Relaxed point defects in CaAl2Br8 (C2/m)

Each is one defect in a periodic cell, named by the atoms that it adds and removes. Nearby atoms may have rearranged, and its site needn't be the most stable one. Unless it was free, the lattice is the bulk crystal's, which may come from another functional.

V in place of one Al atom (Al9Br40Ca5V, charge +1, atomic moments summing to 1 μB), loosely relaxed in r2SCAN+rVV10:
55
Lattice="-7.658 4.0657 6.3253 -6.8332 -12.1972 -0.1622 12.8416 0 6.8119" pbc="T T T"
Br -4.901 -8.155 1.45
Br -8.292 -10.348 1.454
Br -1.533 -6.291 1.619
Br -1.45 -1.804 1.638
Br -4.532 -3.999 1.72
Br 2.171 0.04 1.836
Al -2.802 -8.115 2.306
Al -2.746 0.024 2.319
Al -4.775 -4.008 4.035
V 1.999 0.013 4.125
Al 1.992 -8.142 4.163
Br -3.015 -8.147 4.626
Br -2.96 0.041 4.639
Br -6.116 -10.381 4.683
Br -6.071 -5.849 4.652
Br -6.059 -2.186 4.732
Br -6.102 2.237 4.719
Br -9.587 -8.116 4.803
Br 0.766 -6.259 4.81
Br 0.777 -1.852 4.806
Br 0.665 -9.927 4.89
Br -2.687 -4.03 4.925
Br 3.833 -4.006 4.851
Br 7.51 -2.263 5.043
Br 4.072 -8.166 5.057
Br 4.012 0.029 5.152
Ca -7.663 -4.053 6.278
Ca -0.783 -8.003 6.502
Ca -0.854 -0.091 6.6
Ca 6.073 -4.149 6.722
Br -5.747 -8.202 7.698
Br -9.198 -5.897 7.95
Br 1.117 -3.97 7.997
Br -5.74 0.082 7.981
Br -2.426 -6.273 8.115
Br -2.35 1.824 8.147
Br -5.474 -4.124 8.175
Br -2.438 -1.863 8.189
Br 8.023 0.02 8.242
Br 4.518 2.262 8.232
Br 4.425 -5.902 8.296
Br 4.536 -2.225 8.283
Br 1.423 -8.127 8.379
Br 1.416 0.029 8.357
Al -3.7 -8.147 8.666
Al 3.188 -4.026 8.931
Al -3.658 0.011 8.86
Al 1.19 -8.123 10.687
Al 1.178 0.003 10.689
Br -4.052 -8.161 10.97
Br 2.944 -4.034 11.241
Br -0.11 -6.288 11.346
Br -0.082 -1.853 11.326
Br 3.264 0.035 11.558
Ca -1.833 -8.12 12.739

V in place of one Al atom (Al9Br40Ca5V, charge -3, atomic moments summing to 2.6 μB), loosely relaxed in r2SCAN+rVV10:
55
Lattice="-7.658 4.0657 6.3253 -6.8332 -12.1972 -0.1622 12.8416 0 6.8119" pbc="T T T"
Ca 0.425 -0.017 0.377
Br -1.539 -1.899 1.452
Br -5.032 -8.194 1.613
Br -4.712 -4.075 1.838
Al -2.792 -0.056 2.125
Br -1.779 -6.145 2.173
Br 2.518 0.045 2.168
Al -2.983 -8.11 2.552
Al 1.882 -7.992 4.133
Al -4.999 -3.947 4.149
Br -3.089 -0.014 4.416
Br -6.341 -10.263 4.533
Br -9.51 -8.166 4.475
Br 0.4 -1.878 4.524
Br -6.119 -1.961 4.608
Br 1.083 -10.103 4.659
Br 3.941 -3.264 4.681
Br -3.333 -8.024 4.844
V 2.2 -0.011 4.797
Br 3.995 -7.755 4.902
Br -6.411 -5.594 4.937
Br -5.987 2.17 4.875
Br 0.342 -6.596 5.147
Br -2.957 -3.966 5.128
Br 4.701 0.702 5.187
Ca -8.12 -3.303 6.22
Ca -1.079 -9.091 6.324
Ca -0.763 -0.033 6.258
Ca 6.092 -4.091 6.533
Br 1.768 -0.051 7.375
Br 0.889 -3.928 7.83
Br -2.227 2.026 7.764
Br -5.628 0.138 7.923
Br -2.165 -6.722 8.039
Br -9.167 -5.588 7.959
Br 4.122 -5.383 8.034
Br 7.995 -0.125 7.962
Br -5.554 -8.306 8.109
Br -5.743 -3.688 8.147
Br 4.707 -1.99 8.148
Br 4.479 -10.391 8.163
Br 1.208 -8.427 8.282
Br -2.279 -1.563 8.31
Al -3.516 0.363 8.731
Br 4.488 1.867 8.799
Al -3.494 -8.345 9.036
Al 2.73 -3.141 9.021
Al 1.63 -1.301 10.544
Al 1.191 -8.225 10.586
Br 0.476 0.884 10.782
Br 2.96 -4.402 11.166
Br -3.563 -8.068 11.324
Br -0.049 -6.391 11.333
Br -0.253 -2.364 11.719
Br 3.432 -0.711 12.102
